Relaxed point defects in HgS (P3221)

Each is one defect in a periodic cell, named by the atoms that it adds and removes. Nearby atoms may have rearranged, and its site needn't be the most stable one. Unless it was free, the lattice is the bulk crystal's, which may come from another functional.

P in place of one S atom (Hg27PS26, charge +1), loosely relaxed in r2SCAN+rVV10:
54
Lattice="6.2413 -3.6034 -9.5334 0 7.2069 -9.5334 6.2413 3.6034 9.5334" pbc="T T T"
S 6.429 3.28 -17.045
Hg 7.348 3.6 -12.686
S 7.221 1.801 -11.109
S 5.125 5.451 -11.1
S 9.529 5.523 -10.874
Hg 5.602 2.666 -9.58
Hg 7.648 -1.073 -9.54
Hg 9.732 2.477 -9.537
Hg 3.342 6.088 -9.512
Hg 7.742 6.238 -9.452
P 2.037 7.628 -8.165
S 4.109 3.647 -8.001
S 6.166 7.229 -7.982
S 6.171 0.106 -7.913
S 8.325 3.641 -7.95
Hg 3.485 1.093 -6.361
Hg 1.402 4.424 -6.379
Hg 5.581 4.663 -6.378
Hg 7.731 8.152 -6.441
Hg 5.469 -1.863 -6.254
Hg 7.681 1.096 -6.307
Hg 9.79 4.501 -6.255
Hg 3.395 8.229 -6.252
S 9.485 8.882 -4.968
S 3.005 5.431 -4.912
S 5.147 1.823 -4.774
S 7.221 5.415 -4.78
S 9.345 1.798 -4.726
S 11.419 5.3 -4.697
S 5.162 9.002 -4.75
S 7.409 -1.668 -4.507
Hg 3.223 3.674 -3.306
Hg 9.584 -0.059 -3.189
Hg 7.364 3.614 -3.202
Hg 5.334 7.181 -3.214
Hg 9.655 7.208 -3.175
Hg 5.287 0.1 -3.083
Hg 11.556 3.509 -3.086
S 3.063 1.911 -1.73
S 5.11 5.385 -1.652
S 7.421 8.918 -1.747
S 7.235 1.824 -1.604
S 9.349 5.355 -1.636
S 11.445 1.724 -1.442
Hg 5.553 2.584 -0.067
Hg 7.674 6.063 -0.098
Hg 5.493 9.399 -0.114
Hg 9.752 2.592 -0.008
S 4.086 3.622 1.512
S 6.187 7.081 1.466
S 8.28 3.587 1.574
Hg 5.569 4.516 3.178
S 7.168 5.363 4.756
Hg 7.459 3.625 6.377

P in place of one S atom (Hg27PS26, charge +3), relaxed in r2SCAN+rVV10:
54
Lattice="6.2413 -3.6034 -9.5334 0 7.2069 -9.5334 6.2413 3.6034 9.5334" pbc="T T T"
Hg 4.845 4.377 -15.558
S 6.981 4.973 -14.461
Hg 7.988 3.472 -12.574
S 5.478 5.415 -11.412
S 9.26 5.284 -11.167
S 7.141 1.58 -11.077
Hg 3.471 5.495 -9.988
Hg 5.543 2.633 -9.674
Hg 7.527 6.188 -9.682
Hg 12.011 6.266 -9.199
S 4.124 3.796 -8.105
S 10.102 7.084 -8.064
S 8.212 3.363 -7.979
S 6.103 7.237 -8.028
S 6.891 -0.849 -7.691
P 7.833 -2.582 -6.865
Hg 7.768 1.189 -6.458
Hg 5.676 4.822 -6.531
Hg 3.644 0.941 -6.414
Hg 9.691 4.459 -6.411
Hg 7.548 8.297 -6.407
Hg 1.421 4.643 -6.237
S 5.362 1.814 -5.025
S 11.317 5.317 -4.861
S 1.155 1.926 -4.754
S 7.277 5.376 -4.816
S 3.131 5.516 -4.77
S 9.431 1.721 -4.691
S 9.132 9.014 -4.671
Hg 5.448 0.146 -3.286
Hg 7.482 3.557 -3.253
Hg 3.447 3.661 -3.26
Hg 9.448 -0.113 -3.194
Hg 11.528 3.549 -3.248
Hg 9.297 7.091 -3.236
Hg 5.461 7.223 -3.163
Hg 1.323 0.204 -3.077
S 3.38 1.84 -1.701
S 7.338 1.804 -1.605
S 11.494 1.804 -1.563
S 5.242 5.442 -1.598
S 9.305 5.368 -1.592
S 7.429 9.319 -1.313
Hg 1.358 2.602 -0.542
Hg 9.801 2.493 0.006
Hg 5.709 2.597 -0.022
Hg 3.563 6.062 -0.005
Hg 7.684 6.134 0.014
S 8.357 3.591 1.576
S 4.317 3.735 1.569
S 6.278 7.296 1.573
Hg 5.777 4.755 3.185
Hg 3.811 1.628 3.379
S 5.574 1.963 5.012

P in place of one S atom (Hg27PS26, atomic moments summing to 0.6 μB), loosely relaxed in r2SCAN+rVV10:
54
Lattice="6.2413 -3.6034 -9.5334 0 7.2069 -9.5334 6.2413 3.6034 9.5334" pbc="T T T"
Hg 5.622 4.609 -15.856
S 7.231 5.407 -14.259
Hg 7.415 3.601 -12.694
S 7.284 1.784 -11.127
S 5.203 5.373 -11.113
S 9.352 5.399 -11.138
Hg 11.859 6.177 -9.57
Hg 5.672 2.549 -9.533
Hg 3.589 6.13 -9.488
Hg 7.741 6.176 -9.549
S 8.36 3.609 -7.975
S 6.288 7.216 -7.964
S 10.407 7.221 -7.964
P 2.078 7.251 -8.006
S 6.265 -0.003 -7.944
S 4.21 3.572 -7.939
Hg 1.503 4.636 -6.366
Hg 5.694 4.59 -6.352
Hg 9.83 4.599 -6.358
Hg 3.587 8.244 -6.416
Hg 3.585 1.003 -6.331
Hg 7.752 0.988 -6.343
Hg 7.745 8.212 -6.347
S 9.352 1.791 -4.756
S 3.11 5.418 -4.766
S 7.288 5.395 -4.758
S 11.44 5.388 -4.766
S 5.17 1.791 -4.709
Hg 9.505 -0.021 -3.195
Hg 3.233 3.603 -3.172
Hg 7.43 3.601 -3.179
Hg 11.586 3.603 -3.177
Hg 5.343 7.226 -3.215
Hg 9.51 7.224 -3.167
Hg 5.334 -0.019 -3.141
S 3.105 1.781 -1.588
S 7.293 1.812 -1.59
S 11.443 1.816 -1.587
S 5.185 5.417 -1.64
S 9.37 5.417 -1.598
S 7.226 9.007 -1.641
Hg 1.473 2.516 0.013
Hg 5.676 2.588 -0.013
Hg 9.816 2.577 -0.002
Hg 3.584 6.179 -0.03
Hg 7.757 6.192 -0.019
S 4.195 3.661 1.53
S 6.282 7.25 1.539
S 8.355 3.625 1.577
Hg 5.666 4.633 3.159
S 5.178 1.83 4.756
S 9.341 1.808 4.784
S 7.261 5.423 4.766
Hg 7.401 3.605 6.326

P in place of one S atom (Hg27PS26, charge +2, atomic moments summing to 0.6 μB), relaxed in r2SCAN+rVV10:
54
Lattice="6.2413 -3.6034 -9.5334 0 7.2069 -9.5334 6.2413 3.6034 9.5334" pbc="T T T"
S 6.458 3.4 -17.21
Hg 7.38 3.558 -12.693
S 5.191 5.432 -11.152
S 7.183 1.788 -11.081
S 9.517 5.538 -10.884
Hg 7.643 -0.947 -9.572
Hg 5.551 2.674 -9.574
Hg 3.349 6 -9.624
Hg 9.712 2.498 -9.533
Hg 7.702 6.232 -9.466
P 2.137 7.521 -8.128
S 4.07 3.698 -8.006
S 6.13 7.234 -7.987
S 6.196 0.044 -7.881
S 8.287 3.632 -7.948
Hg 7.715 8.162 -6.464
Hg 1.366 4.448 -6.357
Hg 5.569 4.677 -6.383
Hg 3.469 1.079 -6.339
Hg 7.704 1.102 -6.312
Hg 9.756 4.498 -6.266
Hg 3.39 8.344 -6.197
Hg 5.508 -1.87 -6.116
S 9.487 8.873 -4.991
S 2.971 5.412 -4.86
S 5.111 1.848 -4.754
S 11.404 5.343 -4.753
S 7.205 5.42 -4.784
S 9.344 1.814 -4.718
S 5.217 9.009 -4.728
S 7.479 -1.695 -4.511
Hg 3.219 3.647 -3.249
Hg 7.355 3.619 -3.206
Hg 5.31 7.145 -3.236
Hg 9.647 7.176 -3.225
Hg 9.607 0.001 -3.146
Hg 5.319 0.106 -3.102
Hg 11.542 3.557 -3.13
S 7.489 8.901 -1.776
S 7.228 1.833 -1.603
S 3.028 1.875 -1.638
S 5.082 5.378 -1.64
S 9.336 5.373 -1.64
S 11.439 1.773 -1.483
Hg 5.518 9.273 -0.224
Hg 7.66 6.068 -0.089
Hg 5.583 2.59 -0.03
Hg 9.758 2.652 -0.044
S 4.094 3.624 1.536
S 6.169 7.119 1.466
S 8.286 3.607 1.562
Hg 5.568 4.538 3.193
S 7.179 5.378 4.761
Hg 7.441 3.612 6.348

P in place of one S atom (Hg72PS71, charge -1), relaxed in r2SCAN+rVV10:
144
Lattice="6.2413 -10.8103 9.5334 -12.4827 0 9.5334 -8.3218 -14.4138 0" pbc="T T T"
Hg -6.871 -12.246 0.248
P -6.283 -14.446 1.601
S -2.069 -7.194 1.593
S -4.139 -3.603 1.573
S -0.02 -3.645 1.592
Hg -6.856 -16.717 3.009
Hg -4.746 -13.432 3.148
Hg -6.841 -9.8 3.149
Hg -0.572 -6.152 3.15
Hg -8.943 -13.366 3.167
Hg -2.668 -9.797 3.154
Hg -4.741 -6.193 3.158
Hg -2.662 -2.583 3.157
S -9.365 -16.22 4.742
S -5.235 -9.028 4.746
S -5.196 -1.821 4.741
S -5.223 -16.233 4.777
S -11.472 -12.617 4.769
S -7.361 -12.583 4.791
S -3.129 -12.614 4.766
S -9.405 -8.997 4.791
S -1.068 -9.029 4.758
S -7.302 -5.418 4.766
S -3.141 -5.418 4.759
S 1.041 -5.396 4.753
Hg -9.205 -18.016 6.32
Hg -5.105 -18.037 6.334
Hg -11.317 -14.412 6.344
Hg -7.159 -14.417 6.321
Hg -3.016 -14.418 6.333
Hg -5.074 -10.835 6.311
Hg -0.933 -10.822 6.341
Hg -7.159 -7.21 6.347
Hg -3.002 -7.21 6.339
Hg 1.16 -7.191 6.333
Hg -15.511 -14.398 6.381
Hg -13.417 -10.806 6.361
Hg -9.241 -10.81 6.353
Hg -11.315 -7.203 6.355
Hg -9.227 -3.578 6.384
Hg -5.092 -3.587 6.356
S -5.21 -19.817 7.939
S -11.453 -16.206 7.923
S -7.294 -16.196 7.927
S -3.124 -16.193 7.939
S 1.019 -16.201 7.932
S -13.549 -12.595 7.949
S -5.223 -12.598 7.93
S 3.096 -12.604 7.93
S -11.469 -8.989 7.948
S -7.3 -8.993 7.941
S -3.143 -8.996 7.927
S 1.023 -8.982 7.919
S -9.391 -5.387 7.948
S -5.228 -5.385 7.936
S -1.051 -5.382 7.92
S -7.289 -1.805 7.931
S -3.116 -23.434 7.963
S -9.399 -12.592 7.952
S -1.042 -12.587 7.956
Hg -4.738 -22.645 9.538
Hg 1.468 -19.064 9.532
Hg -10.986 -19.019 9.509
Hg -6.818 -19.032 9.528
Hg -13.074 -15.428 9.509
Hg -8.911 -15.42 9.512
Hg -4.743 -15.422 9.523
Hg -0.6 -15.431 9.521
Hg 5.622 -11.868 9.537
Hg -15.212 -11.833 9.499
Hg -11.015 -11.815 9.537
Hg -6.838 -11.818 9.517
Hg -2.667 -11.818 9.533
Hg 1.49 -11.82 9.523
Hg -13.088 -8.211 9.529
Hg -8.913 -8.214 9.531
Hg -4.748 -8.224 9.526
Hg -0.581 -8.208 9.518
Hg -15.139 -4.622 9.525
Hg -11.004 -4.609 9.536
Hg -6.832 -4.622 9.542
Hg -2.659 -19.083 9.553
Hg -17.232 -15.414 9.555
S -6.214 -21.625 11.121
S -2.107 -21.566 11.101
S -12.473 -18.027 11.101
S -8.3 -18.021 11.112
S -4.141 -18.012 11.111
S 0.007 -17.999 11.11
S -14.541 -14.425 11.112
S -10.394 -14.422 11.105
S -6.223 -14.415 11.114
S -2.064 -14.411 11.12
S -16.649 -10.771 11.097
S -12.479 -10.801 11.135
S -8.305 -10.811 11.119
S -4.149 -10.815 11.122
S 0.018 -10.802 11.111
S 4.15 -10.816 11.12
S -10.384 -7.217 11.133
S -6.222 -7.227 11.126
S -2.063 -7.206 11.107
S -8.314 -3.662 11.154
Hg -6.84 -24.209 12.713
Hg -13.076 -20.623 12.719
Hg -8.921 -20.618 12.715
Hg -4.718 -20.61 12.691
Hg -15.179 -17.019 12.731
Hg -11.009 -17.02 12.703
Hg -6.826 -17.013 12.706
Hg -2.664 -17.011 12.705
Hg -13.079 -13.409 12.708
Hg -8.918 -13.413 12.695
Hg -4.752 -13.413 12.716
Hg -0.575 -13.407 12.699
Hg -10.988 -9.795 12.716
Hg -6.827 -9.815 12.721
Hg -2.669 -9.813 12.715
Hg -8.907 -6.188 12.719
S -9.373 -23.448 14.291
S -15.602 -19.86 14.317
S -11.464 -19.838 14.3
S -7.312 -19.835 14.301
S -13.545 -16.248 14.299
S -9.394 -16.235 14.282
S -5.221 -16.226 14.295
S -11.465 -12.629 14.293
S -7.312 -12.626 14.279
S -3.138 -12.628 14.298
S -9.37 -9.022 14.301
S -5.211 -9.034 14.305
Hg -15.432 -21.629 15.926
Hg -11.38 -21.606 15.924
Hg -13.42 -18.031 15.897
Hg -9.245 -18.005 15.891
Hg -11.332 -14.412 15.884
Hg -7.149 -14.399 15.887
Hg -9.23 -10.804 15.892
Hg -5.057 -10.798 15.925
S -7.315 -16.218 17.442
S -5.275 -12.644 17.442
S -11.474 -23.414 17.471
S -13.524 -19.828 17.477
S -9.378 -19.799 17.473

Na in place of one Hg atom (Hg26NaS27, charge -1), loosely relaxed in r2SCAN+rVV10:
54
Lattice="6.2413 -3.6034 -9.5334 0 7.2069 -9.5334 6.2413 3.6034 9.5334" pbc="T T T"
Hg 5.712 4.644 -15.913
S 5.23 1.863 -14.233
Na 7.701 3.598 -12.726
S 5.252 5.337 -11.178
S 9.341 5.396 -11.155
S 7.32 1.68 -11.007
Hg 7.674 -0.915 -9.609
Hg 9.688 2.522 -9.587
Hg 3.645 6.149 -9.582
Hg 5.704 2.546 -9.506
Hg 7.75 6.144 -9.523
Hg 11.877 6.179 -9.545
S 6.184 0.022 -7.96
S 4.186 3.615 -7.97
S 2.141 7.163 -8.013
S 6.264 7.219 -7.977
S 10.429 7.227 -7.951
S 8.371 3.679 -7.924
Hg 3.557 1.022 -6.352
Hg 1.506 4.637 -6.379
Hg 7.696 0.888 -6.275
Hg 5.653 4.61 -6.348
Hg 9.878 4.64 -6.316
Hg 3.502 8.241 -6.338
Hg 7.722 8.218 -6.349
S 7.305 -1.653 -4.88
S 9.335 1.819 -4.754
S 5.177 9 -4.768
S 5.146 1.805 -4.731
S 3.074 5.415 -4.737
S 7.257 5.41 -4.747
S 9.324 9.01 -4.748
Hg 5.399 -0.067 -3.231
Hg 9.495 0.018 -3.172
Hg 3.242 3.591 -3.185
Hg 7.415 3.611 -3.166
Hg 5.351 7.208 -3.179
Hg 9.524 7.207 -3.175
Hg 11.633 3.668 -3.118
S 3.092 1.799 -1.59
S 7.248 1.807 -1.59
S 11.401 1.806 -1.6
S 5.184 5.418 -1.588
S 9.328 5.413 -1.59
S 7.26 9.01 -1.598
Hg 5.613 2.573 -0.015
Hg 9.794 2.571 0.005
Hg 7.7 6.185 -0.015
S 4.145 3.622 1.561
S 8.314 3.621 1.575
S 6.244 7.22 1.58
Hg 5.62 4.622 3.175
S 7.226 5.406 4.781
Hg 7.414 3.599 6.349

Na in place of one Hg atom (Hg26NaS27, charge +1), relaxed in r2SCAN+rVV10:
54
Lattice="6.2413 -3.6034 -9.5334 0 7.2069 -9.5334 6.2413 3.6034 9.5334" pbc="T T T"
Hg 5.655 4.722 -15.963
Hg 3.378 3.704 -12.631
Na 7.359 4.169 -12.375
S 7.522 1.586 -11.807
S 5.194 5.359 -11.071
S 9.415 5.485 -11.113
Hg 3.527 6.128 -9.464
Hg 7.798 6.206 -9.497
Hg 5.042 2.153 -9.132
S 6.35 0.229 -8.308
S 8.278 3.588 -8.119
S 6.276 7.22 -7.95
S 10.429 7.294 -8.017
S 3.972 3.869 -7.677
S 2.084 7.055 -7.744
Hg 9.756 4.634 -6.518
Hg 7.823 0.918 -6.448
Hg 3.414 1.007 -6.274
Hg 5.729 4.668 -6.307
Hg 7.727 8.221 -6.316
Hg 1.291 4.788 -6.185
Hg 3.557 8.177 -6.236
S 7.238 -1.461 -5.007
S 5.232 1.733 -4.832
S 1.074 1.787 -4.778
S 9.368 1.832 -4.816
S 11.279 5.473 -4.847
S 3.097 -1.768 -4.744
S 7.351 5.401 -4.726
S 5.207 8.966 -4.694
S 2.49 5.332 -3.956
Hg 3.907 3.34 -3.345
Hg 11.487 3.621 -3.319
Hg 5.516 -0.117 -3.22
Hg 9.587 0.047 -3.209
Hg 7.512 3.518 -3.24
Hg 5.375 7.181 -3.118
S 11.441 1.85 -1.684
S 3.233 1.644 -1.588
S 7.281 1.763 -1.619
S 5.273 5.329 -1.587
S 9.465 5.491 -1.485
S 7.326 9.019 -1.549
Hg 1.522 2.858 -0.483
Hg 5.623 2.452 0.012
Hg 9.796 2.487 -0.037
Hg 3.595 6.114 -0.049
Hg 7.681 6.148 0.05
Hg 5.696 9.811 0.007
S 8.321 3.604 1.513
S 4.179 3.54 1.608
S 6.197 7.192 1.614
Hg 5.685 4.599 3.159
Hg 7.502 3.604 6.372

Na in place of one Hg atom (Hg26NaS27, charge +3), relaxed in r2SCAN+rVV10:
54
Lattice="6.2413 -3.6034 -9.5334 0 7.2069 -9.5334 6.2413 3.6034 9.5334" pbc="T T T"
Hg 5.603 4.74 -15.962
Hg 3.38 3.727 -12.615
Na 7.39 4.161 -12.383
S 7.612 1.518 -11.946
S 5.193 5.381 -11.092
S 9.422 5.472 -11.1
Hg 3.545 6.133 -9.463
Hg 7.811 6.212 -9.489
Hg 5.043 2.187 -9.064
S 6.343 0.241 -8.292
S 8.258 3.563 -8.101
S 6.267 7.206 -7.95
S 10.409 7.273 -8.013
S 2.056 7.013 -7.741
S 3.966 3.918 -7.639
Hg 9.728 4.632 -6.506
Hg 7.797 0.96 -6.436
Hg 5.739 4.71 -6.274
Hg 1.253 4.785 -6.289
Hg 7.713 8.219 -6.317
Hg 3.347 1.045 -6.24
Hg 3.477 8.23 -6.233
S 7.197 -1.438 -5.018
S 11.394 5.375 -4.924
S 5.153 1.781 -4.792
S 9.366 1.82 -4.8
S 7.399 5.412 -4.709
S 5.175 8.999 -4.728
S 2.517 5.322 -4.078
Hg 11.541 3.538 -3.354
Hg 5.451 -0.059 -3.197
Hg 9.57 0.034 -3.192
Hg 7.565 3.526 -3.223
Hg 4.118 3.424 -3.077
Hg 5.378 7.231 -3.132
S 11.452 1.836 -1.655
S 3.174 1.588 -1.572
S 7.295 1.762 -1.612
S 5.226 5.344 -1.621
S 7.302 9.013 -1.579
S 9.546 5.492 -1.509
Hg 1.475 2.778 -0.426
Hg 9.806 2.491 -0.013
Hg 3.612 6.101 0.011
Hg 7.767 6.149 0.016
Hg 5.666 9.813 -0.02
Hg 5.689 2.424 0.07
S 8.319 3.621 1.514
S 6.183 7.141 1.502
S 4.155 3.516 1.57
Hg 5.643 4.581 3.139
S 7.269 5.395 4.727
S 9.334 1.824 4.785
Hg 7.512 3.618 6.359

Na in place of one Hg atom (Hg26NaS27, charge +2, atomic moments summing to 0.7 μB), relaxed in r2SCAN+rVV10:
54
Lattice="6.2413 -3.6034 -9.5334 0 7.2069 -9.5334 6.2413 3.6034 9.5334" pbc="T T T"
Hg 5.636 4.734 -15.951
Hg 3.374 3.712 -12.62
Na 7.368 4.213 -12.344
S 7.547 1.587 -11.869
S 5.186 5.38 -11.083
S 9.429 5.498 -11.093
Hg 3.534 6.139 -9.457
Hg 7.811 6.23 -9.485
Hg 5.042 2.18 -9.082
S 6.35 0.24 -8.301
S 8.263 3.58 -8.118
S 10.426 7.289 -8.004
S 6.269 7.214 -7.942
S 3.957 3.904 -7.654
S 2.086 7.045 -7.721
Hg 9.732 4.632 -6.514
Hg 7.819 0.945 -6.444
Hg 3.391 0.998 -6.267
Hg 5.727 4.702 -6.291
Hg 7.721 8.22 -6.312
Hg 1.265 4.782 -6.235
Hg 3.533 8.223 -6.217
S 7.231 -1.451 -5.005
S 11.335 5.422 -4.886
S 1.07 1.798 -4.789
S 5.201 1.751 -4.829
S 9.373 1.83 -4.809
S 3.1 -1.78 -4.743
S 7.369 5.408 -4.713
S 5.208 8.987 -4.686
S 2.488 5.361 -4.003
Hg 3.942 3.378 -3.281
Hg 11.498 3.579 -3.334
Hg 5.481 -0.073 -3.202
Hg 9.582 0.046 -3.201
Hg 7.521 3.523 -3.23
Hg 5.371 7.202 -3.112
S 11.453 1.846 -1.668
S 3.216 1.642 -1.579
S 7.278 1.763 -1.619
S 5.242 5.328 -1.604
S 9.51 5.491 -1.494
S 7.333 9.036 -1.547
Hg 1.511 2.828 -0.445
Hg 5.644 2.448 0.031
Hg 9.8 2.487 -0.031
Hg 3.609 6.12 -0.021
Hg 7.711 6.147 0.022
Hg 5.693 9.828 0.002
S 8.317 3.606 1.505
S 4.175 3.524 1.607
S 6.182 7.173 1.553
Hg 5.677 4.596 3.158
Hg 7.51 3.62 6.371

One S vacancy (Hg27S26, charge +2), relaxed in r2SCAN+rVV10:
53
Lattice="6.2412 -3.6034 -9.533 0 7.2067 -9.533 6.2412 3.6034 9.533" pbc="T T T"
Hg 5.677 4.59 -15.996
S 7.408 5.287 -14.477
S 3.197 5.381 -14.323
Hg 7.546 3.566 -12.739
S 5.518 5.415 -11.302
S 7.273 1.803 -11.11
S 9.405 5.439 -11.098
Hg 3.437 5.334 -9.964
Hg 7.678 -0.851 -9.637
Hg 9.734 2.64 -9.571
Hg 5.597 2.518 -9.532
Hg 7.685 6.166 -9.545
S 6.214 0.076 -7.989
S 8.287 3.629 -7.951
S 4.124 3.748 -8.03
S 10.377 7.219 -7.986
S 6.21 7.22 -7.945
Hg 7.668 1.146 -6.366
Hg 5.605 4.815 -6.408
Hg 3.514 0.971 -6.318
Hg 1.464 4.437 -6.255
Hg 9.786 4.616 -6.35
Hg 7.731 8.231 -6.347
S 1.038 1.812 -4.767
S 9.342 1.813 -4.752
S 5.146 1.858 -4.798
S 3.097 5.389 -4.776
S 11.423 5.411 -4.771
S 7.254 5.405 -4.742
S 5.52 9.003 -4.584
Hg 9.557 7.098 -3.304
Hg 5.386 0.082 -3.219
Hg 7.368 3.599 -3.178
Hg 11.553 3.61 -3.191
Hg 9.561 0.11 -3.059
Hg 3.327 3.601 -3.149
Hg 5.367 7.114 -3.148
S 7.262 1.82 -1.58
S 11.43 1.818 -1.598
S 9.364 5.412 -1.589
S 3.103 1.797 -1.529
S 5.142 5.361 -1.525
S 7.419 9.103 -1.438
Hg 9.779 2.575 -0.021
Hg 7.664 6.038 0.009
Hg 5.608 2.357 0.095
Hg 5.665 9.747 0.078
S 8.305 3.619 1.557
S 6.23 7.178 1.585
S 4.122 3.473 1.673
Hg 5.624 4.639 3.199
Hg 3.445 1.873 3.613
Hg 7.568 3.64 6.381

One S vacancy (Hg27S26), relaxed in r2SCAN+rVV10:
53
Lattice="6.2412 -3.6034 -9.533 0 7.2067 -9.533 6.2412 3.6034 9.533" pbc="T T T"
Hg 5.684 4.533 -15.963
S 7.409 5.253 -14.488
S 3.224 5.421 -14.247
Hg 7.426 3.618 -12.728
S 9.359 5.359 -11.184
S 7.216 1.862 -11.109
S 5.068 5.576 -10.911
Hg 7.661 -0.92 -9.599
Hg 7.793 6.172 -9.572
Hg 5.61 2.692 -9.545
Hg 3.557 6.55 -9.029
S 6.224 0.006 -7.952
S 8.349 3.588 -7.98
S 10.422 7.184 -8.012
S 4.18 3.658 -7.896
S 6.428 7.235 -7.935
Hg 3.355 7.951 -6.705
Hg 7.726 0.99 -6.358
Hg 9.81 4.576 -6.353
Hg 3.602 1.029 -6.314
Hg 1.452 4.49 -6.288
Hg 5.714 4.627 -6.335
Hg 7.842 8.221 -6.284
S 5.051 8.91 -4.928
S 9.341 1.773 -4.773
S 3.072 5.377 -4.781
S 11.415 5.386 -4.765
S 5.207 1.781 -4.69
S 7.32 5.403 -4.74
Hg 9.556 -0.097 -3.285
Hg 5.291 7.213 -3.277
Hg 7.446 3.611 -3.164
Hg 11.534 3.594 -3.189
Hg 5.277 0.033 -3.056
Hg 3.285 3.613 -3.149
Hg 9.562 7.284 -3.075
S 3.051 1.812 -1.558
S 7.321 1.833 -1.566
S 11.411 1.812 -1.601
S 5.194 5.44 -1.646
S 9.38 5.441 -1.558
S 7.37 9.061 -1.533
Hg 5.706 2.581 0.024
Hg 9.8 2.589 -0.004
Hg 3.589 6.172 -0.027
Hg 7.753 6.201 0.015
Hg 5.696 9.791 -0.024
S 4.147 3.576 1.526
S 8.37 3.638 1.602
S 6.248 7.231 1.552
Hg 5.604 4.489 3.198
S 7.218 5.348 4.747
Hg 7.414 3.579 6.348

One S vacancy (Hg27S26, charge +1, atomic moments summing to 0.7 μB), relaxed in r2SCAN+rVV10:
53
Lattice="6.2412 -3.6034 -9.533 0 7.2067 -9.533 6.2412 3.6034 9.533" pbc="T T T"
Hg 5.591 4.552 -15.981
S 7.528 5.16 -14.709
S 3.221 5.393 -14.262
Hg 7.505 3.606 -12.85
S 7.217 1.915 -11.152
S 9.409 5.369 -11.21
S 5.194 5.548 -11.031
S 1.4 5.671 -10.698
Hg 7.628 -0.82 -9.64
Hg 9.777 2.617 -9.595
Hg 5.571 2.728 -9.602
Hg 7.731 6.098 -9.632
Hg 11.932 6.222 -9.448
Hg 3.65 6.397 -9.075
S 6.167 0.104 -8.008
S 8.312 3.625 -8.006
S 4.146 3.77 -7.963
S 6.359 7.229 -7.989
S 10.292 7.193 -8.016
Hg 3.537 8.063 -6.741
Hg 7.686 1.007 -6.38
Hg 9.789 4.601 -6.376
Hg 3.529 0.991 -6.294
Hg 5.688 4.621 -6.332
Hg 1.403 4.41 -6.233
Hg 7.707 8.263 -6.237
S 5.197 8.87 -4.871
S 9.328 1.765 -4.805
S 3.071 5.353 -4.794
S 7.31 5.395 -4.755
S 11.398 5.393 -4.775
S 5.171 1.806 -4.739
Hg 9.52 -0.047 -3.257
Hg 5.283 7.127 -3.268
Hg 7.45 3.61 -3.173
Hg 11.512 3.605 -3.194
Hg 5.3 0.06 -3.117
Hg 3.321 3.614 -3.145
Hg 9.545 7.259 -3.09
Hg 1.311 0.04 -3
S 7.323 1.833 -1.583
S 11.4 1.818 -1.61
S 5.189 5.421 -1.59
S 3.09 1.859 -1.503
S 9.366 5.446 -1.541
Hg 5.714 2.543 0.036
Hg 9.78 2.57 -0.003
Hg 7.721 6.162 0.043
S 4.141 3.45 1.6
S 8.326 3.608 1.599
S 6.201 7.142 1.605
Hg 5.577 4.411 3.286
S 7.224 5.285 4.805

La in place of one Hg atom (Hg26LaS27, charge +1), relaxed in r2SCAN+rVV10:
54
Lattice="6.2414 -3.6035 -9.5335 0 7.207 -9.5335 6.2414 3.6035 9.5335" pbc="T T T"
Hg 5.672 4.736 -16.061
S 5.218 1.831 -14.181
La 7.079 3.615 -12.706
S 9.206 5.282 -11.303
S 5.225 5.369 -11.242
S 7.396 1.605 -10.841
Hg 7.702 -1.033 -9.518
Hg 3.593 6.019 -9.539
Hg 7.774 6.098 -9.541
Hg 5.671 2.423 -9.384
S 6.162 0.011 -7.953
S 4.182 3.679 -7.962
S 10.41 7.129 -7.974
S 2.186 7.19 -7.98
S 6.287 7.193 -8.012
S 8.397 3.661 -7.944
Hg 5.747 4.64 -6.416
Hg 1.544 4.685 -6.353
Hg 3.647 8.236 -6.376
Hg 7.731 8.245 -6.402
Hg 3.524 1.007 -6.335
Hg 7.696 1.012 -6.346
Hg 9.833 4.751 -6.345
S 7.383 -1.631 -5.074
S 9.338 1.829 -4.769
S 5.121 1.862 -4.76
S 7.306 5.389 -4.761
S 9.339 9 -4.785
S 2.97 5.538 -4.602
Hg 5.378 0.049 -3.214
Hg 9.519 -0.015 -3.233
Hg 7.447 3.566 -3.198
Hg 5.386 7.22 -3.174
Hg 9.348 7.194 -3.21
Hg 3.27 3.637 -3.13
Hg 11.625 3.552 -3.136
S 11.37 1.742 -1.577
S 3.117 1.807 -1.571
S 7.241 1.779 -1.605
S 5.249 5.43 -1.58
S 9.344 5.43 -1.586
S 7.338 9.044 -1.578
Hg 5.61 2.561 -0.023
Hg 9.741 2.57 -0.031
Hg 3.617 6.147 0.039
Hg 7.708 6.153 0.018
Hg 5.757 9.754 0.063
S 4.173 3.632 1.573
S 8.302 3.626 1.566
S 6.29 7.25 1.618
Hg 5.628 4.641 3.206
S 5.248 1.812 4.778
S 7.24 5.448 4.802
Hg 7.465 3.648 6.375
